Relaxed point defects in BaSr2Ti2O7 (I4/mmm)

Each is one defect in a periodic cell, named by the atoms that it adds and removes. Nearby atoms may have rearranged, and its site needn't be the most stable one. Unless it was free, the lattice is the bulk crystal's, which may come from another functional.

Ti in place of one O atom (Ba9O62Sr18Ti19, charge +2), loosely relaxed in r2SCAN:
108
Lattice="11.8333 0 0 0 11.8333 0 5.9166 5.9166 10.2633" pbc="T T T"
Ba 1.938 1.969 0.039
Ba 9.894 1.966 0.041
O 3.931 3.955 0.035
O 7.902 3.953 0.034
Ba 1.952 5.929 0
Ba 9.878 5.926 0.003
O 3.96 7.88 0.011
O 7.874 7.881 0.006
O 11.831 8.078 0.069
O 3.882 11.833 0.09
O 7.948 11.833 0.088
Ti 11.831 10.929 1.293
O 11.832 5.943 1.931
O 3.917 1.962 2.04
O 7.914 1.96 2.041
O 5.915 3.933 2.024
Ti 3.955 3.971 1.988
Ti 7.876 3.97 1.995
O 3.963 5.924 2.047
O 7.872 5.924 2.049
Ti 3.957 7.868 2.04
O 5.918 7.904 2.033
Ti 7.869 7.87 2.044
O 3.945 9.878 2.046
O 7.888 9.88 2.045
Ti 3.985 11.824 2.043
Ti 7.826 11.825 2.04
O 1.973 3.982 2.073
O 9.858 3.978 2.074
O 1.983 7.903 2.071
O 9.852 7.905 2.072
O 5.915 11.838 2.075
Ti 11.832 4.061 2.18
Ti 11.828 7.832 2.18
O 1.7 11.732 2.164
O 10.152 11.735 2.166
O 11.837 2.153 2.471
O 11.836 9.729 2.723
Ti 11.842 12.255 3
Sr 5.911 5.903 3.768
Sr 9.827 5.936 3.831
Sr 13.843 5.934 3.832
Sr 5.911 9.825 3.813
Sr 5.911 13.854 3.796
Sr 9.663 9.771 3.873
Sr 14.001 9.763 3.876
Sr 2.243 13.987 3.881
Sr 9.594 13.976 3.876
O 3.983 3.94 3.998
O 7.85 3.938 3.996
O 11.834 4.268 4.047
O 3.985 7.905 3.993
O 7.847 7.902 3.991
O 3.893 11.859 3.98
O 7.941 11.859 3.977
O 11.837 7.534 4.055
O 5.922 5.928 6.184
O 9.859 5.935 6.288
O 13.807 5.936 6.289
O 9.858 9.805 6.305
O 13.814 9.804 6.307
O 5.918 9.951 6.275
O 5.916 13.786 6.28
O 9.831 13.859 6.276
O 13.838 13.861 6.279
Sr 3.962 3.942 6.462
Sr 7.87 3.94 6.463
Sr 11.833 3.971 6.47
Sr 3.968 7.913 6.471
Sr 7.866 7.915 6.468
Sr 11.833 7.879 6.465
Sr 3.995 11.817 6.476
Sr 7.831 11.819 6.474
Sr 11.837 11.783 6.546
Ti 5.915 5.91 8.07
O 5.918 7.914 8.125
O 7.897 5.914 8.167
Ti 9.846 5.932 8.152
O 11.834 5.932 8.242
Ti 13.814 5.929 8.154
O 15.773 5.914 8.167
Ti 9.843 9.84 8.199
O 11.834 9.849 8.242
Ti 13.823 9.837 8.206
O 7.896 9.866 8.231
O 15.775 9.865 8.233
O 9.858 11.832 8.19
O 13.81 11.834 8.194
Ti 5.914 13.811 8.209
O 7.894 13.806 8.215
Ti 9.865 13.777 8.153
O 11.833 13.795 8.183
Ti 13.795 13.776 8.16
O 15.776 13.807 8.217
O 5.917 15.793 8.154
O 9.874 15.786 8.221
O 13.795 15.787 8.222
O 9.846 7.883 8.258
O 13.823 7.884 8.259
Ti 5.917 9.844 8.263
O 5.916 11.87 8.28
O 5.92 6.008 10.009
Ba 8.065 15.67 10.134
Ba 15.595 15.674 10.14
O 5.918 9.812 10.242
Ba 11.834 11.839 10.236
Ba 11.833 15.772 10.237
Ba 11.832 7.883 10.252

Ti in place of one O atom (Ba9O62Sr18Ti19, charge +4), loosely relaxed in r2SCAN:
108
Lattice="11.8333 0 0 0 11.8333 0 5.9166 5.9166 10.2633" pbc="T T T"
O 7.956 3.921 0.118
O 11.81 3.908 0.082
O 7.957 11.864 0.111
O 11.806 11.872 0.08
Ti 11.936 4.062 1.904
Ti 11.942 11.72 1.903
O 3.958 1.976 1.96
O 1.97 3.933 2.006
Ti 7.806 3.92 2.01
Ti 3.968 3.969 1.952
O 5.914 3.995 2.009
O 3.94 5.926 2.002
O 7.985 5.907 2
O 1.948 7.891 2.013
Ti 3.999 7.883 2.004
O 5.948 7.889 2.025
Ti 7.937 7.876 2.017
O 9.899 7.889 2.024
O 3.939 9.857 2.004
O 7.989 9.884 1.998
O 1.966 11.844 2.007
Ti 3.977 11.795 1.954
O 5.912 11.789 2.008
Ti 7.82 11.839 2.007
Ti 11.846 7.894 2.112
O 7.687 1.976 2.183
O 11.772 5.879 2.158
O 11.769 9.901 2.157
O 10.01 3.464 2.301
O 9.992 12.308 2.307
Ti 10.97 1.967 3.276
Sr 5.629 13.801 3.748
Sr 5.93 5.926 3.768
Sr 9.77 5.901 3.8
Sr 13.921 5.944 3.767
Sr 5.938 9.844 3.766
Sr 13.922 9.835 3.77
Sr 9.77 9.873 3.797
Sr 2.208 13.802 3.813
O 11.967 3.44 3.941
O 3.96 3.941 3.94
O 3.916 7.891 3.949
O 3.958 11.838 3.944
O 11.963 12.326 3.944
O 7.793 4.164 4.021
O 7.946 7.892 3.958
O 11.87 7.891 3.977
O 7.782 11.626 4.024
Sr 8.527 13.81 4.474
O 13.83 5.912 6.223
O 13.832 9.869 6.227
O 6.077 13.806 6.207
O 9.875 5.913 6.261
O 5.928 5.961 6.267
O 5.929 9.811 6.269
O 9.873 9.857 6.259
O 10.009 13.8 6.285
O 13.89 13.803 6.274
Sr 3.967 3.931 6.441
Sr 11.839 3.875 6.424
Sr 3.962 7.889 6.42
Sr 7.922 7.888 6.45
Sr 11.826 7.89 6.43
Sr 3.97 11.845 6.443
Sr 11.836 11.902 6.425
Sr 7.842 4.103 6.551
Sr 7.841 11.675 6.553
Ti 5.898 5.946 8.135
Ti 13.816 5.912 8.083
Ti 5.898 9.834 8.136
Ti 13.814 9.87 8.086
O 7.893 5.94 8.221
Ti 9.903 5.912 8.167
O 11.868 5.913 8.196
O 15.789 5.92 8.191
O 5.911 7.888 8.239
O 9.896 7.884 8.196
O 13.82 7.891 8.171
O 7.892 9.832 8.222
Ti 9.902 9.864 8.164
O 11.868 9.864 8.195
O 15.789 9.857 8.193
O 5.936 11.807 8.202
O 9.878 11.821 8.195
O 13.839 11.817 8.189
Ti 5.928 13.807 8.196
O 7.94 13.804 8.172
Ti 9.859 13.806 8.185
O 11.89 13.804 8.198
Ti 13.811 13.806 8.174
O 15.84 13.805 8.164
O 5.936 15.802 8.201
O 9.879 15.78 8.195
O 13.839 15.796 8.189
Ba 7.951 7.885 10.195
Ba 11.861 7.888 10.209
Ba 15.733 7.89 10.216
Ba 11.879 11.845 10.211
Ba 7.928 11.872 10.211
Ba 15.778 11.859 10.208
O 5.949 13.805 10.211
O 9.892 13.805 10.248
O 13.856 13.806 10.233
Ba 7.929 15.741 10.213
Ba 11.882 15.763 10.214
Ba 15.779 15.752 10.209
O 9.881 9.873 10.252
O 9.882 17.736 10.255

Ti in place of one O atom (Ba9O62Sr18Ti19, charge +6), loosely relaxed in r2SCAN:
108
Lattice="11.8333 0 0 0 11.8333 0 5.9166 5.9166 10.2633" pbc="T T T"
O 3.923 11.834 0.032
O 7.959 11.833 0.105
O 11.746 11.833 0.148
O 9.85 4.046 1.936
O 9.85 7.785 1.938
Ti 7.736 11.834 1.924
O 3.938 1.97 2.031
O 1.983 3.926 2.003
O 5.91 3.894 2.016
Ti 7.893 3.986 1.965
Ti 11.897 3.982 1.957
O 3.966 5.92 2.021
O 7.83 5.916 1.98
O 11.888 5.916 1.969
Ti 7.892 7.848 1.969
Ti 11.896 7.844 1.96
O 1.983 7.909 2.004
O 5.91 7.941 2.016
O 3.938 9.869 2.03
Ti 11.97 11.832 1.956
O 8.052 1.887 2.093
O 11.761 1.932 2.088
Ti 3.985 3.943 2.108
Ti 3.985 7.889 2.109
O 8.051 9.945 2.093
O 11.761 9.901 2.086
Ti 3.944 11.833 2.062
O 5.944 11.836 2.092
O 1.926 11.834 2.218
Sr 9.911 2.455 3.69
Sr 9.887 5.915 3.741
Sr 9.913 9.377 3.69
Sr 5.979 5.915 3.773
Sr 13.784 5.914 3.767
Sr 5.948 9.82 3.808
Sr 13.862 9.752 3.789
O 11.076 11.833 3.842
Sr 5.95 13.849 3.81
Sr 13.863 13.916 3.791
O 7.89 3.98 3.932
O 11.838 4.007 3.938
O 11.839 7.825 3.94
O 7.89 7.851 3.934
O 3.942 3.931 3.971
O 3.942 7.905 3.971
O 3.994 11.837 3.96
O 8.104 11.833 4.088
Ti 9.68 11.83 5.009
O 9.795 10.306 6.007
O 9.795 13.354 6.006
O 5.91 5.917 6.239
O 9.861 5.916 6.231
O 13.799 5.916 6.243
O 5.882 9.864 6.289
O 13.814 9.886 6.259
O 5.882 13.802 6.292
O 13.817 13.777 6.262
Sr 3.943 3.918 6.439
Sr 7.844 3.934 6.442
Sr 11.875 3.963 6.446
Sr 3.943 7.917 6.44
Sr 7.844 7.902 6.443
Sr 11.875 7.871 6.445
Sr 3.928 11.836 6.449
Sr 12.046 11.834 6.585
Sr 7.56 11.834 6.682
Ti 5.905 5.919 8.08
Ti 9.855 5.921 8.093
Ti 13.822 5.919 8.092
O 9.853 7.935 8.054
O 11.806 9.862 8.124
O 11.807 13.803 8.125
O 9.853 15.732 8.054
O 7.872 5.916 8.199
O 11.832 5.917 8.204
O 15.772 5.915 8.19
O 5.908 7.867 8.208
O 13.796 7.874 8.191
Ti 5.869 9.826 8.216
Ti 13.807 9.839 8.19
O 15.76 9.818 8.22
O 7.888 9.855 8.169
O 9.856 11.833 8.242
O 13.825 11.832 8.242
Ti 5.871 13.843 8.221
O 7.889 13.812 8.169
Ti 13.806 13.832 8.195
O 15.761 13.849 8.222
O 5.908 15.799 8.209
O 13.796 15.791 8.192
Ti 9.844 9.896 8.336
O 5.837 11.832 8.279
Ti 9.846 13.775 8.334
Ba 7.909 7.875 10.215
Ba 11.804 7.881 10.203
Ba 15.77 7.92 10.212
O 9.863 9.841 10.169
O 13.757 9.824 10.249
Ba 15.773 11.832 10.213
O 9.864 13.827 10.168
Ba 15.771 15.747 10.215
Ba 7.909 15.791 10.217
Ba 11.805 15.787 10.204
O 5.944 9.821 10.252
Ba 7.891 11.834 10.258
Ba 11.84 11.834 10.251
O 5.943 13.843 10.254
O 13.758 13.842 10.25

Ti in place of one O atom (Ba9O62Sr18Ti19, charge +3, atomic moments summing to 0.5 μB), loosely relaxed in r2SCAN:
108
Lattice="11.8333 0 0 0 11.8333 0 5.9166 5.9166 10.2633" pbc="T T T"
Ba 1.953 1.974 0.031
Ba 9.881 1.973 0.033
O 3.933 3.953 0.032
O 7.9 3.952 0.032
O 3.959 7.882 0.012
O 7.873 7.882 0.008
O 11.833 8.087 0.077
O 3.874 11.834 0.1
O 7.958 11.833 0.098
Ti 11.835 10.994 1.338
O 11.832 5.936 1.918
O 3.922 1.962 2.039
O 7.908 1.961 2.037
O 5.915 3.929 2.017
Ti 3.957 3.977 1.974
Ti 7.872 3.977 1.98
O 3.963 5.924 2.042
O 7.869 5.924 2.042
Ti 3.958 7.865 2.035
O 5.917 7.91 2.033
Ti 7.867 7.867 2.038
O 3.938 9.884 2.046
O 7.896 9.884 2.044
Ti 4.002 11.828 2.046
Ti 7.819 11.829 2.044
O 1.97 3.976 2.067
O 9.86 3.974 2.067
O 1.983 7.895 2.065
O 9.852 7.897 2.066
O 5.916 11.84 2.089
Ti 11.831 4.07 2.174
Ti 11.828 7.824 2.168
O 1.667 11.758 2.222
O 10.181 11.76 2.228
O 11.837 2.126 2.484
O 11.836 9.729 2.7
Ti 11.841 12.285 3.1
Sr 5.914 5.9 3.76
Sr 9.816 5.934 3.826
Sr 13.849 5.937 3.824
Sr 5.913 9.814 3.813
Sr 5.914 13.871 3.798
Sr 9.648 9.745 3.86
Sr 14.018 9.738 3.862
Sr 2.27 14.017 3.878
Sr 9.564 14.009 3.872
O 3.986 3.944 3.996
O 7.847 3.941 3.996
O 11.835 4.253 4.032
O 11.832 7.535 4.043
O 3.985 7.903 3.994
O 7.851 7.904 3.992
O 3.873 11.86 3.98
O 7.961 11.86 3.977
O 5.919 5.932 6.194
O 9.856 5.931 6.287
O 13.811 5.93 6.286
O 9.882 9.828 6.29
O 13.788 9.828 6.293
O 5.918 9.935 6.278
O 5.917 13.791 6.282
O 9.856 13.829 6.267
O 13.812 13.832 6.27
Sr 3.957 3.938 6.464
Sr 7.873 3.942 6.462
Sr 11.833 3.968 6.469
Sr 3.969 7.913 6.475
Sr 7.863 7.912 6.472
Sr 11.836 7.871 6.464
Sr 3.998 11.811 6.476
Sr 7.83 11.812 6.473
Sr 11.833 11.784 6.555
Ti 5.914 5.903 8.066
Ti 9.847 5.928 8.147
Ti 13.812 5.926 8.148
O 5.918 7.905 8.142
O 7.893 5.912 8.172
O 11.834 5.927 8.244
O 15.776 5.911 8.172
O 9.846 7.885 8.245
O 13.823 7.885 8.248
Ti 9.844 9.835 8.191
Ti 13.822 9.834 8.197
O 7.9 9.863 8.223
O 11.834 9.856 8.238
O 15.771 9.863 8.225
O 9.864 11.832 8.19
O 13.801 11.833 8.191
Ti 5.913 13.806 8.201
O 7.897 13.81 8.209
Ti 9.867 13.775 8.153
O 11.833 13.79 8.186
Ti 13.795 13.774 8.159
O 15.772 13.809 8.211
O 5.917 15.796 8.153
O 9.87 15.781 8.214
O 13.797 15.783 8.216
Ti 5.917 9.839 8.26
O 5.918 11.87 8.286
O 5.919 5.986 10.042
Ba 8.062 15.674 10.147
Ba 15.605 15.673 10.148
Ba 11.832 7.879 10.237
O 5.918 9.804 10.242
Ba 11.832 11.841 10.241
Ba 11.831 15.774 10.233
Ba 7.879 11.841 10.254
Ba 15.785 11.841 10.253

Ti in place of one Ba atom (Ba8O63Sr18Ti19, charge +2), loosely relaxed in r2SCAN:
108
Lattice="11.8333 0 0 0 11.8333 0 5.9166 5.9166 10.2633" pbc="T T T"
O 0.008 0 -0.001
O 3.936 0.001 -0.001
O 7.872 0.001 0
Ba 1.943 1.976 0
Ba 5.912 1.986 0
Ba 9.842 1.974 0
O 11.82 3.939 0.002
O 4.126 4.21 0
Ba 1.77 5.917 0.001
Ti 4.907 5.917 0.001
Ba 9.771 5.917 0
O 4.125 7.622 0
O 7.868 7.891 -0.001
O 11.82 7.896 0.002
Ba 5.912 9.849 0
Ba 1.944 9.861 0.001
Ba 9.841 9.863 0
O 4.156 5.917 1.797
O 3.94 2.009 2.049
O 7.887 1.963 2.036
O 11.846 1.976 2.05
O 2.034 3.997 2.019
Ti 7.81 3.975 2.013
O 2.034 7.836 2.017
Ti 7.81 7.859 2.013
O 7.887 9.868 2.036
O 11.844 9.857 2.049
O 1.982 11.832 2.036
O 5.897 11.832 2.035
Ti 7.875 11.833 2.035
O 5.925 3.915 2.079
O 9.872 3.94 2.052
Ti 11.755 3.944 2.065
O 7.888 5.916 2.058
O 11.812 5.917 2.059
O 5.925 7.915 2.079
O 9.873 7.891 2.052
Ti 11.756 7.892 2.065
O 3.941 9.825 2.051
Ti 3.93 11.835 2.056
O 9.864 11.832 2.065
Ti 11.816 11.835 2.052
Ti 3.916 3.901 2.165
Ti 3.917 7.935 2.166
Sr 5.944 5.916 3.791
Sr 9.803 5.916 3.801
Sr 13.722 5.92 3.81
Sr 5.973 9.89 3.801
Sr 9.812 9.855 3.774
Sr 13.734 9.89 3.809
Sr 5.969 13.776 3.8
Sr 9.814 13.811 3.775
Sr 13.736 13.776 3.811
O 7.899 3.942 3.984
O 11.877 3.934 3.989
O 3.936 4.096 3.995
O 3.939 7.74 3.996
O 7.9 7.89 3.985
O 11.875 7.901 3.989
O 3.942 11.834 3.967
O 7.842 11.835 3.988
O 11.87 11.834 3.984
O 5.955 5.916 6.278
O 9.86 5.917 6.295
O 13.758 5.913 6.275
O 5.957 9.848 6.276
O 13.818 9.858 6.276
O 9.852 10.013 6.268
O 9.85 13.652 6.269
O 5.96 13.815 6.277
O 13.817 13.809 6.278
Sr 3.895 3.942 6.488
Sr 7.819 3.975 6.452
Sr 11.883 3.972 6.464
Sr 3.893 7.896 6.489
Sr 7.817 7.863 6.452
Sr 11.887 7.861 6.463
Sr 3.885 11.837 6.462
Sr 7.8 11.832 6.455
Sr 11.862 11.836 6.472
Ti 9.831 9.817 8.099
Ti 9.832 13.85 8.099
Ti 5.898 5.919 8.209
O 7.9 5.917 8.227
Ti 9.846 5.919 8.206
O 11.816 5.916 8.228
Ti 13.791 5.922 8.228
O 15.783 5.916 8.198
O 5.929 7.891 8.214
O 9.856 7.925 8.213
O 13.804 7.88 8.226
O 11.841 9.831 8.182
Ti 5.838 9.861 8.201
O 7.951 9.913 8.248
Ti 13.724 9.895 8.25
O 15.789 9.857 8.211
O 5.893 11.831 8.207
O 13.805 11.833 8.204
Ti 5.839 13.809 8.201
O 7.951 13.75 8.248
O 11.842 13.832 8.184
Ti 13.726 13.78 8.249
O 15.79 13.809 8.212
O 9.856 15.74 8.214
O 5.93 15.772 8.214
O 13.804 15.785 8.227
O 10.075 11.832 8.468
O 13.783 9.859 10.261

Ti in place of one Ba atom (Ba8O63Sr18Ti19, charge +1, atomic moments summing to 0.9 μB), loosely relaxed in r2SCAN:
108
Lattice="11.8333 0 0 0 11.8333 0 5.9166 5.9166 10.2633" pbc="T T T"
O 0.009 0 -0.001
O 3.936 0.001 0
O 7.885 0 -0.001
Ba 1.95 1.976 0
Ba 5.914 1.987 0.001
Ba 9.848 1.973 0
O 11.825 3.936 0.001
O 4.087 4.104 0.002
Ba 1.786 5.917 0.001
Ti 4.874 5.917 0.002
Ba 9.794 5.918 0
O 4.088 7.729 0
O 7.892 7.907 -0.001
O 11.826 7.897 0
Ba 5.914 9.848 0
Ba 1.95 9.859 0
Ba 9.848 9.863 0
O 4.094 5.916 1.873
O 7.89 1.963 2.04
O 2.014 3.976 2.033
Ti 7.808 3.979 2.008
O 2.014 7.857 2.031
Ti 7.808 7.859 2.008
O 7.891 9.87 2.039
O 1.984 11.832 2.041
O 5.902 11.831 2.038
Ti 7.874 11.834 2.034
O 3.941 1.997 2.055
O 11.844 1.973 2.05
Ti 3.911 3.908 2.142
O 5.926 3.909 2.091
O 9.873 3.942 2.051
Ti 11.762 3.945 2.064
O 7.901 5.917 2.064
O 11.82 5.917 2.066
Ti 3.911 7.928 2.141
O 5.926 7.922 2.091
O 9.875 7.89 2.052
Ti 11.763 7.892 2.063
O 3.941 9.836 2.056
O 11.843 9.86 2.05
Ti 3.932 11.834 2.059
O 9.866 11.833 2.063
Ti 11.817 11.835 2.056
Sr 5.932 5.916 3.783
Sr 9.807 5.916 3.801
Sr 13.748 5.92 3.807
Sr 5.968 9.887 3.8
Sr 9.815 9.853 3.775
Sr 13.745 9.883 3.811
Sr 5.963 13.779 3.8
Sr 9.817 13.815 3.775
Sr 13.747 13.783 3.811
O 7.909 3.937 3.986
O 11.868 3.934 3.992
O 3.937 4.058 3.997
O 3.938 7.778 3.996
O 7.91 7.896 3.987
O 11.864 7.902 3.991
O 3.945 11.834 3.973
O 7.854 11.834 3.989
O 11.869 11.834 3.987
O 5.954 5.916 6.275
O 9.862 5.917 6.29
O 13.77 5.913 6.273
O 5.949 9.847 6.273
O 13.827 9.853 6.275
O 9.853 9.974 6.269
O 9.851 13.69 6.268
O 5.952 13.815 6.273
O 13.826 13.813 6.276
Sr 3.898 3.937 6.489
Sr 7.83 3.968 6.452
Sr 11.878 3.97 6.464
Sr 3.895 7.9 6.488
Sr 7.828 7.871 6.452
Sr 11.881 7.864 6.464
Sr 3.89 11.837 6.462
Sr 7.83 11.832 6.457
Sr 11.85 11.835 6.481
Ti 9.826 9.824 8.126
Ti 9.827 13.844 8.124
Ti 5.898 5.919 8.205
O 7.901 5.917 8.222
Ti 9.846 5.919 8.204
O 11.819 5.915 8.224
Ti 13.789 5.922 8.228
O 15.784 5.916 8.199
O 5.927 7.889 8.212
O 9.857 7.913 8.208
O 13.807 7.878 8.223
O 11.842 9.825 8.172
Ti 5.844 9.863 8.201
O 7.931 9.892 8.235
O 15.791 9.858 8.212
O 5.903 11.831 8.198
O 13.818 11.832 8.198
Ti 5.846 13.808 8.201
O 7.931 13.771 8.233
O 11.843 13.838 8.173
O 15.792 13.807 8.213
O 5.928 15.775 8.212
O 9.856 15.752 8.208
O 13.807 15.785 8.223
Ti 13.722 9.898 8.255
Ti 13.724 13.777 8.255
O 10.012 11.832 8.394
O 13.808 9.842 10.261

Ti in place of one Sr atom (Ba9O63Sr17Ti19, charge +2), loosely relaxed in r2SCAN:
108
Lattice="11.8333 0 0 0 11.8333 0 5.9166 5.9166 10.2633" pbc="T T T"
Ba 5.908 1.974 0.028
Ba 9.872 1.968 0.012
O 11.847 3.947 0.03
Ba 1.979 5.91 0.02
Ba 9.883 5.89 0.031
Ba 1.972 9.862 0.012
Ba 5.892 9.878 0.029
Ba 9.899 9.893 0.026
O 3.947 11.843 0.028
Ba 5.889 5.888 0.129
O 3.938 1.988 2.041
O 7.894 1.971 2.045
O 1.99 3.937 2.041
Ti 11.843 3.929 2.044
O 7.896 5.924 2.032
O 11.834 5.919 2.042
O 1.973 7.889 2.045
O 5.929 7.891 2.028
O 11.833 9.848 2
Ti 3.938 11.836 2.044
O 5.92 11.828 2.045
O 9.851 11.832 2
O 11.838 1.966 2.063
O 5.903 3.936 2.082
Ti 7.896 3.926 2.109
O 9.855 3.937 2.052
O 3.935 5.899 2.081
Ti 3.936 7.89 2.095
O 9.847 7.886 2.076
Ti 11.834 7.893 2.065
O 7.89 9.845 2.075
O 3.94 9.854 2.052
O 1.968 11.837 2.062
Ti 7.901 11.825 2.062
Ti 11.832 11.822 2.105
Ti 3.935 3.927 2.171
Ti 7.899 7.892 2.186
Sr 5.923 5.928 3.807
Sr 9.897 5.883 3.801
Sr 13.771 5.913 3.805
Sr 5.891 9.88 3.797
Sr 9.905 9.901 3.833
Sr 13.783 9.897 3.838
Sr 13.743 13.737 3.804
Sr 5.92 13.766 3.8
Sr 9.899 13.777 3.841
O 11.757 11.758 3.942
O 3.913 3.91 4.039
O 7.88 3.975 3.988
O 11.858 3.955 3.985
O 7.849 7.842 4.023
O 3.968 7.879 3.982
O 11.848 7.904 3.971
O 7.904 11.841 3.973
O 3.959 11.855 3.986
O 13.171 13.157 6.128
O 9.682 9.667 6.222
O 5.905 5.903 6.266
O 9.879 5.891 6.28
O 13.825 5.976 6.271
O 14.029 9.778 6.28
O 5.895 9.875 6.277
O 5.982 13.822 6.269
O 9.777 14.029 6.28
Sr 11.747 3.928 6.435
Sr 11.837 7.91 6.419
Sr 3.928 11.743 6.435
Sr 7.91 11.837 6.423
Sr 7.881 3.977 6.463
Sr 4.061 4.058 6.485
Sr 3.98 7.877 6.458
Sr 7.893 7.89 6.478
Ti 12.088 12.084 7.164
O 11.896 10.117 7.865
O 10.121 11.889 7.861
O 15.71 13.773 8.024
O 13.775 15.708 8.027
Ti 9.874 9.873 8.112
O 7.917 5.937 8.21
Ti 9.879 5.945 8.198
O 11.843 5.893 8.202
Ti 13.792 5.93 8.191
O 15.768 5.921 8.223
O 5.941 7.914 8.209
O 9.958 7.902 8.216
O 13.743 7.89 8.234
Ti 13.868 9.781 8.209
Ti 5.946 9.875 8.193
O 7.908 9.955 8.213
O 5.893 11.839 8.199
O 13.681 11.849 8.221
O 7.894 13.739 8.235
O 11.852 13.677 8.221
Ti 5.935 13.788 8.194
Ti 9.785 13.865 8.199
O 5.924 15.767 8.221
Ti 5.941 5.938 8.252
O 15.785 9.895 8.274
O 9.899 15.777 8.277
Ti 13.885 13.883 8.385
O 9.93 9.927 10.08
O 5.935 5.93 10.201
O 13.758 9.859 10.202
O 9.865 13.753 10.21
O 13.853 13.848 10.178
O 17.699 13.79 10.209
O 13.794 17.7 10.218
Ba 7.92 7.918 10.259
